Relaxed surfaces of AsBi3S3Te3 (Cm)

Miller indices refer to the conventional cell with roughly a = 19.8 Å, b = 4.1 Å, c = 7.2 Å, beta = 97.0°. A slab's termination, or an adsorbate's site, needn't be the most stable one. Unless it was free, the lattice is the bulk crystal's, which may come from another functional.

A (100) slab (2 As, 6 Bi, 6 S and 6 Te atoms), relaxed in r2SCAN+rVV10 with the first 8 atoms held:
20
Lattice="4.0863 0 0 0 7.1659 0 0 0 31.5378" pbc="T T F"
Bi 0 0.67 12.428
Bi 2.043 4.288 12.455
Te 2.043 1.911 14.284
Te 0 5.444 14.295
Te 2.043 6.726 17.242
S 0 3.576 17.764
As 2.043 4.598 18.886
Bi 0 1.035 19.022
Te 0 0.447 7.224
S 2.043 4.48 7.762
As 0 5.506 8.875
Bi 2.043 1.925 9.004
S 2.043 6.693 10.606
S 0 3.011 10.711
S 0 5.772 20.598
S 2.043 2.117 20.738
Bi 2.043 6.924 22.414
Bi 0 3.371 22.503
Te 0 0.968 24.275
Te 2.043 4.559 24.331

A (40-1) slab (3 As, 9 Bi, 9 S and 9 Te atoms), relaxed in r2SCAN+rVV10 with the first 12 atoms held:
30
Lattice="4.0863 0 0 2.0431 16.7489 0 0 0 27.8181" pbc="T T F"
Te 4.086 16.306 11.514
Te 4.086 10.678 12.021
Bi 4.086 1.662 12.26
S 2.043 3.672 13.042
Te 2.043 13.467 13.617
As 4.086 5.657 13.715
S 2.043 7.147 14.004
Bi 4.086 15.495 14.401
S 4.086 0.812 15.039
Bi 2.043 2.687 15.759
Te 4.086 10.561 15.797
Te 4.086 4.933 16.304
Te 2.043 5.38 7.169
Bi 4.086 7.546 8.05
S 2.043 9.365 8.814
Te 4.086 2.345 9.278
As 4.086 11.629 9.543
S 2.043 12.961 9.758
Bi 2.043 4.406 9.927
S 4.086 6.606 10.469
Bi 2.043 8.532 11.378
Bi 2.043 12.625 16.581
S 4.086 14.705 17.431
As 4.086 0.098 18.08
Te 2.043 7.566 18.245
S 2.043 1.549 18.33
Bi 4.086 9.564 18.617
S 2.043 11.985 19.334
Bi 4.086 13.844 19.869
Te 2.043 16.13 20.584

A (310) slab (4 As, 12 Bi, 12 S and 12 Te atoms), relaxed in r2SCAN+rVV10 with the first 14 atoms held:
40
Lattice="7.1659 0 0 -0.905 11.7396 0 0 0 28.5249" pbc="T T F"
Bi 2.845 8.612 11.571
Te 1.37 6.028 12.384
S 0.431 9.968 12.401
Te 0.088 2.448 12.588
As 6.408 7.43 13.242
Bi 5.193 11.551 13.369
S 3.917 8.994 14.2
Te 3.721 1.371 14.325
S 5.386 5.406 14.399
Bi 2.845 6.479 15.056
Bi 1.575 10.461 15.098
Te 1.37 3.894 15.869
S 0.431 7.835 15.886
Te 0.088 0.314 16.073
S 5.035 1.187 7.27
S 5.112 8.744 7.937
Bi 2.531 2.858 8.027
Bi 3.174 10.696 8.147
Te 0.081 4.442 8.583
S 1.578 0.612 8.814
Te 1.387 7.96 8.966
Bi 6.187 1.965 9.545
As 6.297 9.037 9.757
Te 3.769 3.49 10.637
S 3.892 11.051 10.624
S 5.34 7.187 11.156
Bi 2.438 0.924 11.539
As 6.385 5.464 16.497
Bi 5.143 9.448 16.868
S 5.263 3.355 17.346
S 3.92 6.798 17.946
Te 2.75 10.922 17.934
Bi 2.565 4.098 18.553
Bi 1.511 8.334 18.734
S 0.296 5.388 19.342
Te 0.952 1.769 19.524
As 6.154 3.509 19.455
Te 6.181 9.704 19.74
Bi 4.881 7.127 20.339
Te 2.516 8.259 21.492
